Relaxed surfaces of Zr7N8 (P-1)

Miller indices refer to the conventional cell with roughly a = 5.6 Å, b = 5.6 Å, c = 6.5 Å, alpha = 90.0°, beta = 106.9°, gamma = 99.7°. A slab's termination, or an adsorbate's site, needn't be the most stable one. Unless it was free, the lattice is the bulk crystal's, which may come from another functional.

A (1-12) slab with H added as an adsorbate (HN32Zr28), relaxed in r2SCAN with the first 30 atoms held:
61
Lattice="7.1988 0 0 -1.4262 11.5638 0 0 0 22.0651" pbc="T T F"
N 1.406 10.121 6.191
N 4.141 1.371 6.439
N 1.634 2.982 6.374
Zr 3.731 3.517 6.444
N 5.726 4.529 6.376
Zr 0.684 4.996 6.432
N 2.887 5.828 6.36
Zr 5.003 6.542 6.391
N -0.011 7.228 6.365
N 4.282 8.71 6.376
Zr 2.053 0.71 6.475
Zr 2.131 8.035 6.513
Zr -0.693 9.404 6.54
Zr 3.592 10.914 6.512
N 5.768 11.393 6.456
N 5.011 6.533 8.462
N 2.117 0.809 8.557
Zr 1.32 2.913 8.575
N 3.606 3.59 8.561
N 0.723 5.088 8.555
N 2.139 7.886 8.595
N -0.804 9.359 8.619
N 3.643 10.879 8.596
Zr 0.028 0.053 8.705
Zr 4.306 1.434 8.665
N 6.434 2.165 8.746
Zr 5.787 4.328 8.681
Zr 2.9 5.752 8.696
Zr -0.02 7.237 8.714
Zr 4.227 8.684 8.715
N 1.432 2.906 10.833
Zr 2.228 7.94 10.843
Zr -0.726 9.399 10.84
Zr 2.087 0.757 10.89
Zr 3.561 3.637 10.91
Zr 0.635 5.01 10.859
N 0.059 7.284 10.942
Zr 3.553 10.896 10.864
N 4.283 1.489 11.028
Zr 6.56 2.158 10.967
N 5.735 4.275 10.99
N 2.793 5.756 10.966
N 4.31 8.75 10.958
N 5.729 11.541 10.987
N 1.448 10.108 11.104
Zr -0.04 7.266 13.021
Zr 4.31 8.588 13.038
Zr 4.109 1.534 13.142
N 3.714 3.674 13.127
Zr 5.75 4.506 13.067
N 0.656 5.213 13.12
Zr 2.804 5.736 13.052
Zr -1.409 11.496 13.109
N 2.169 0.579 13.215
N 2.156 7.913 13.198
N -0.731 9.409 13.208
Zr 1.475 10.074 13.168
N 3.569 10.833 13.211
N 6.315 2.135 13.307
N 5.028 6.511 13.369
H -0.012 2.437 13.758
